Relaxed surfaces of BiAs31Al32 (P-43m)

Miller indices refer to the conventional cell with roughly a = 11.4 Å. A slab's termination, or an adsorbate's site, needn't be the most stable one. Unless it was free, the lattice is the bulk crystal's, which may come from another functional.

A (110) slab (64 Al, 62 As and 2 Bi atoms), relaxed in r2SCAN with the first 64 atoms held:
128
Lattice="11.3966 0 0 0 16.1172 0 0 0 28.5858" pbc="T T F"
Al 1.531 0 11.132
Al 7.117 0 11.282
As 2.884 2.041 11.26
As 8.513 2.037 11.256
Al 1.425 4.034 11.279
Al 7.106 4.043 11.273
As 2.852 6.045 11.285
As 8.545 6.046 11.284
Al 1.427 8.059 11.306
Al 7.123 8.059 11.283
As 2.852 10.072 11.285
As 8.545 10.071 11.284
Al 1.425 12.084 11.279
Al 7.106 12.075 11.273
As 2.884 14.076 11.26
As 8.513 14.081 11.256
Bi 0 0 13.297
As 5.698 0 13.297
Al 4.28 2.015 13.297
Al 9.866 2.165 13.297
As 5.698 4.033 13.297
As 0.003 4.078 13.297
Al 4.274 6.044 13.297
Al 9.97 6.067 13.297
As 0 8.059 13.297
As 5.698 8.059 13.297
Al 4.274 10.073 13.297
Al 9.97 10.05 13.297
As 0.003 12.039 13.297
As 5.698 12.084 13.297
Al 9.866 13.952 13.297
Al 4.28 14.102 13.297
Al 7.117 0 15.312
As 2.884 2.041 15.334
As 8.513 2.037 15.338
Al 1.425 4.034 15.316
Al 7.106 4.043 15.322
As 2.852 6.045 15.31
As 8.545 6.046 15.31
Al 1.427 8.059 15.289
Al 7.123 8.059 15.312
As 2.852 10.072 15.31
As 8.545 10.071 15.31
Al 1.425 12.084 15.316
Al 7.106 12.075 15.322
As 2.884 14.076 15.334
As 8.513 14.081 15.338
Al 1.531 0 15.462
As 5.699 0 17.33
Al 4.29 2.025 17.34
Al 9.972 2.019 17.331
As 0 4.029 17.326
As 5.698 4.029 17.326
Al 4.29 6.034 17.313
Al 9.972 6.04 17.322
As 5.699 8.059 17.323
As 11.393 8.059 17.278
Al 4.29 10.083 17.313
Al 9.972 10.077 17.322
As 0 12.088 17.326
As 5.698 12.088 17.326
Al 4.29 14.093 17.34
Al 9.972 14.099 17.331
As 11.393 0 17.375
As 3.002 2.024 7.071
As 8.686 2.018 7.076
As 2.978 6.05 7.08
As 8.706 6.052 7.08
As 2.978 10.067 7.08
As 8.706 10.065 7.08
As 3.002 14.093 7.071
As 8.686 14.099 7.076
Al 1.836 0 7.692
Al 7.529 0 7.741
Al 1.83 4.029 7.741
Al 7.538 4.041 7.738
Al 1.815 8.059 7.749
Al 7.534 8.059 7.745
Al 1.83 12.088 7.741
Al 7.538 12.076 7.738
As 11.361 0 9.211
Al 4.258 2.035 9.189
Al 9.935 2.021 9.199
Al 9.935 6.048 9.213
Al 4.228 6.053 9.201
Al 4.228 10.064 9.201
Al 9.935 10.069 9.213
Al 4.258 14.083 9.189
Al 9.935 14.097 9.199
As 5.661 0 9.281
As 11.361 4.031 9.286
As 5.666 4.053 9.267
As 5.663 8.059 9.284
As 11.361 8.059 9.308
As 5.666 12.064 9.267
As 11.361 12.086 9.286
As 2.815 2.011 19.326
As 8.505 2.011 19.321
As 2.811 6.038 19.297
As 8.515 6.04 19.315
As 2.811 10.079 19.297
As 8.515 10.077 19.315
As 2.815 14.107 19.326
As 8.505 14.106 19.321
Al 1.38 0 19.448
Al 7.079 0 19.4
Al 1.386 4.021 19.396
Al 7.085 4.033 19.393
Al 1.388 8.059 19.367
Al 7.088 8.059 19.401
Al 1.386 12.096 19.396
Al 7.085 12.084 19.393
Al 4.672 6.045 20.844
Al 4.672 10.072 20.844
Al 4.681 2.018 20.865
Al 10.372 1.975 20.857
Al 10.315 5.937 20.935
Al 10.315 10.18 20.935
Al 4.681 14.099 20.865
Al 10.372 14.142 20.857
As 5.839 0 21.527
As 0.148 3.958 21.518
As 5.84 4.037 21.517
As 5.83 8.059 21.517
As 5.84 12.08 21.517
As 0.148 12.159 21.518
As 0.137 0 21.576
Bi 0.243 8.059 21.916

A (110) slab (64 Al, 62 As and 2 Bi atoms), relaxed in r2SCAN with the first 64 atoms held:
128
Lattice="11.3966 0 0 0 16.1172 0 0 0 28.7617" pbc="T T F"
Bi 0 0 11.308
As 5.698 0 11.308
Al 4.28 2.015 11.308
Al 9.866 2.165 11.308
As 5.698 4.033 11.308
As 0.003 4.078 11.308
Al 4.274 6.044 11.308
Al 9.97 6.067 11.308
As 0 8.059 11.308
As 5.698 8.059 11.308
Al 4.274 10.073 11.308
Al 9.97 10.05 11.308
As 0.003 12.039 11.308
As 5.698 12.084 11.308
Al 9.866 13.952 11.308
Al 4.28 14.102 11.308
Al 7.117 0 13.323
As 2.884 2.041 13.345
As 8.513 2.037 13.349
Al 1.425 4.034 13.327
Al 7.106 4.043 13.333
As 2.852 6.045 13.321
As 8.545 6.046 13.321
Al 1.427 8.059 13.299
Al 7.123 8.059 13.322
As 2.852 10.072 13.321
As 8.545 10.071 13.321
Al 1.425 12.084 13.327
Al 7.106 12.075 13.333
As 2.884 14.076 13.345
As 8.513 14.081 13.349
Al 1.531 0 13.473
As 5.699 0 15.341
Al 9.972 2.019 15.342
As 0 4.029 15.337
As 5.698 4.029 15.337
Al 4.29 6.034 15.324
Al 9.972 6.04 15.333
As 5.699 8.059 15.334
As 11.393 8.059 15.289
Al 4.29 10.083 15.324
Al 9.972 10.077 15.333
As 0 12.088 15.337
As 5.698 12.088 15.337
Al 9.972 14.099 15.342
As 11.393 0 15.386
Al 4.29 2.025 15.35
Al 4.29 14.093 15.35
Al 1.531 8.059 17.201
Al 1.425 4.025 17.348
Al 7.106 4.016 17.342
As 2.884 6.017 17.33
As 8.513 6.022 17.325
As 2.884 10.1 17.33
As 8.513 10.095 17.325
Al 1.425 12.092 17.348
Al 7.106 12.101 17.342
Al 1.427 0 17.375
Al 7.123 0 17.352
As 2.852 2.013 17.354
As 8.545 2.013 17.353
Al 7.117 8.059 17.352
As 2.852 14.104 17.354
As 8.545 14.105 17.353
As 0.098 0 6.998
As 5.856 0 7.097
As 0.137 4.027 7.114
As 5.851 4.065 7.063
As 0.139 8.059 7.104
As 5.835 8.059 7.101
As 0.137 12.09 7.114
As 5.851 12.052 7.063
Al 4.719 2.042 7.737
Al 4.719 14.075 7.737
Al 10.375 2.008 7.771
Al 10.375 6.045 7.773
Al 4.666 6.051 7.754
Al 4.666 10.066 7.754
Al 10.375 10.072 7.773
Al 10.375 14.109 7.771
Al 1.481 0 9.039
Al 7.078 0 9.234
Al 1.389 4.03 9.228
Al 7.06 4.053 9.207
Al 1.381 8.059 9.231
Al 7.076 8.059 9.228
Al 1.389 12.087 9.228
Al 7.06 12.064 9.207
As 2.853 2.034 9.274
As 8.473 2.041 9.28
As 2.812 6.046 9.312
As 8.507 6.05 9.312
As 2.812 10.071 9.312
As 8.507 10.067 9.312
As 2.853 14.083 9.274
As 8.473 14.076 9.28
As 5.658 0 19.346
As 5.654 4.011 19.328
As 5.662 8.059 19.341
As 5.654 12.106 19.328
As 11.362 0 19.371
Al 4.226 2.007 19.428
Al 9.93 1.997 19.436
As 11.369 3.992 19.364
Al 4.254 6.033 19.418
Bi 11.376 8.059 19.426
Al 4.254 10.084 19.418
As 11.369 12.125 19.364
Al 4.226 14.11 19.428
Al 9.93 14.12 19.436
Al 9.809 5.899 19.451
Al 9.809 10.219 19.451
Al 1.827 0 20.908
Al 7.518 0 20.895
Al 1.846 4.031 20.915
Al 7.465 4.003 20.925
Al 7.508 8.059 20.907
Al 1.846 12.086 20.915
Al 7.465 12.114 20.925
Al 2.036 8.059 21.087
As 2.999 2.008 21.561
As 8.677 2.01 21.559
As 3.128 5.972 21.607
As 8.607 6.008 21.601
As 3.128 10.146 21.607
As 8.607 10.109 21.601
As 2.999 14.109 21.561
As 8.677 14.107 21.559
